Relaxed surfaces of Cr2LiBiO8 (I-4)

Miller indices refer to the conventional cell with roughly a = 5.0 Å, c = 11.2 Å. A slab's termination, or an adsorbate's site, needn't be the most stable one. Unless it was free, the lattice is the bulk crystal's, which may come from another functional.

A (100) slab (5 Bi, 10 Cr, 5 Li and 40 O atoms), relaxed in r2SCAN+rVV10 with the first 20 atoms held:
60
Lattice="4.9886 0 0 0 11.3962 0 0 0 26.9106" pbc="T T F"
O 1.258 3.744 11.585
O 3.782 10.491 11.622
O 0.661 0.905 12.167
O 3.119 1.954 12.198
O 1.834 6.603 12.249
O 4.364 7.652 12.219
O 3.701 4.793 12.795
O 1.237 9.442 12.831
Li 2.494 0 13.455
Bi 0 2.849 13.455
Cr 2.494 5.698 13.455
Cr 0 8.547 13.455
O 1.288 4.793 14.116
O 3.752 9.442 14.08
O 4.328 0.905 14.743
O 1.87 1.954 14.713
O 3.155 6.603 14.662
O 0.624 7.652 14.692
O 3.731 3.744 15.325
O 1.206 10.491 15.289
O 1.979 6.631 7.305
O 4.476 7.589 7.259
O 3.239 4.379 7.749
O 0.783 9.791 7.679
Cr 2.367 5.642 8.442
Cr 4.865 8.64 8.357
Li 2.164 10.683 8.624
Bi 4.855 3.167 8.659
O 3.444 9.348 8.99
O 0.914 4.96 9.103
O 3.163 6.412 9.647
O 1.896 2.056 9.693
O 0.662 7.847 9.655
O 4.368 0.968 9.771
O 1.193 10.503 10.303
O 3.78 3.777 10.381
Li 4.976 6.175 10.755
Bi 2.438 8.546 10.91
Cr 4.97 0.013 10.963
Cr 2.488 2.86 10.984
Cr 0.018 0.013 15.948
Cr 2.501 2.86 15.926
Bi 2.55 8.546 16.001
Li 0.013 6.175 16.156
O 1.209 3.777 16.53
O 3.795 10.503 16.608
O 0.62 0.968 17.14
O 3.092 2.056 17.217
O 1.826 6.412 17.264
O 4.326 7.847 17.256
O 4.075 4.96 17.807
O 1.544 9.348 17.92
Bi 0.134 3.167 18.251
Li 2.825 10.683 18.286
Cr 2.622 5.642 18.469
Cr 0.123 8.64 18.553
O 1.75 4.379 19.162
O 4.206 9.791 19.232
O 3.009 6.631 19.606
O 0.512 7.589 19.652

A (112) slab (4 Bi, 8 Cr, 4 Li and 32 O atoms), relaxed in r2SCAN+rVV10 with the first 20 atoms held:
48
Lattice="6.7016 0 0 0 7.0549 0 0 0 26.6469" pbc="T T F"
O 4.453 6.669 11.173
O 2.015 5.735 11.671
Cr 2.988 0 11.819
Cr 6.339 1.764 11.819
Li 2.988 3.527 11.819
Bi 6.339 5.291 11.819
O 0.626 3.08 11.922
O 4.885 2.197 12.467
O 0.17 0.448 12.659
O 4.414 4.858 13.229
O 3.063 0.386 13.418
O 0.565 4.848 14.014
O 2.596 3.142 14.172
O 0.159 2.207 14.67
Li 1.131 0 14.819
Bi 4.482 1.764 14.819
Cr 1.131 3.527 14.819
Cr 4.482 5.291 14.819
O 5.471 6.607 14.922
O 3.029 5.724 15.467
O 1.228 5.018 7.279
O 4.355 4.702 7.931
O 6.322 3.038 8.25
O 3.837 2.095 8.554
Cr 4.851 3.439 8.786
Cr 1.461 5.301 8.8
Bi 1.701 1.8 8.949
O 2.553 6.556 8.927
Li 4.585 6.358 9.056
O 0.032 5.828 9.491
O 1.974 3.895 9.614
O 6.29 1.337 10.253
O 4.868 3.922 10.388
O 2.423 1.353 11.001
O 5.01 3.97 15.657
O 2.659 1.418 16.266
O 1.255 3.956 16.388
O 0.72 6.565 16.899
O 5.434 1.373 17.07
Li 5.572 3.302 17.56
O 4.901 5.756 17.632
Bi 2.68 5.476 17.692
Cr 6.035 7.016 17.718
Cr 2.6 1.896 17.873
O 3.591 3.252 18.092
O 1.131 2.314 18.31
O 3.028 0.553 18.731
O 6.401 0.142 19.23

A (112) slab (6 Bi, 12 Cr, 6 Li and 48 O atoms), relaxed in r2SCAN+rVV10 with the first 26 atoms held:
72
Lattice="6.7016 0 0 0 7.0549 0 0 0 32.6454" pbc="T T F"
O 4.414 4.858 13.229
O 3.063 0.386 13.418
O 0.565 4.848 14.014
O 2.596 3.142 14.172
O 0.159 2.207 14.67
Li 1.131 0 14.819
Bi 4.482 1.764 14.819
Cr 1.131 3.527 14.819
Cr 4.482 5.291 14.819
O 5.471 6.607 14.922
O 3.029 5.724 15.467
O 5.015 3.975 15.658
O 2.557 1.331 16.228
O 1.206 3.913 16.418
O 5.41 1.32 17.013
O 0.739 6.669 17.172
O 5.004 5.735 17.67
Cr 5.976 0 17.818
Cr 2.626 1.764 17.818
Li 5.976 3.527 17.818
Bi 2.626 5.291 17.818
O 3.614 3.08 17.921
O 1.172 2.197 18.466
O 3.159 0.448 18.657
O 0.701 4.858 19.227
O 6.051 0.386 19.417
O 1.198 5.047 7.251
O 4.341 4.709 7.965
O 6.307 3.051 8.274
O 3.842 2.098 8.572
Cr 4.841 3.445 8.812
Cr 1.438 5.33 8.77
O 2.532 6.59 8.897
Bi 1.707 1.807 8.98
Li 4.56 6.381 9.074
O 0.009 5.849 9.472
O 1.956 3.935 9.579
O 6.303 1.355 10.316
O 4.862 3.912 10.429
O 2.443 1.413 11.011
O 4.435 6.679 11.181
O 2.016 5.793 11.63
Cr 2.985 0.03 11.82
Bi 6.361 5.247 11.791
Cr 6.36 1.768 11.88
Li 3.329 3.454 11.887
O 0.624 3.107 11.974
O 4.874 2.186 12.515
O 0.2 0.443 12.7
O 5.622 3.131 20.038
O 3.545 4.838 19.966
O 3.17 2.216 20.7
Cr 4.16 3.521 20.746
Bi 0.646 1.759 20.799
Cr 0.782 5.281 20.815
Li 3.884 0.062 20.896
O 1.783 6.566 20.916
O 6.047 5.789 21.527
O 1.281 3.957 21.659
O 5.588 1.46 22.227
O 4.342 3.969 22.296
O 3.684 6.552 22.926
O 1.667 1.324 23.088
Li 1.839 3.239 23.579
Bi 5.646 5.495 23.69
O 1.183 5.727 23.713
Cr 5.52 1.921 23.845
Cr 2.296 7 23.761
O 6.55 3.22 24.097
O 4.052 2.378 24.264
O 5.921 0.564 24.694
O 2.679 0.17 25.264
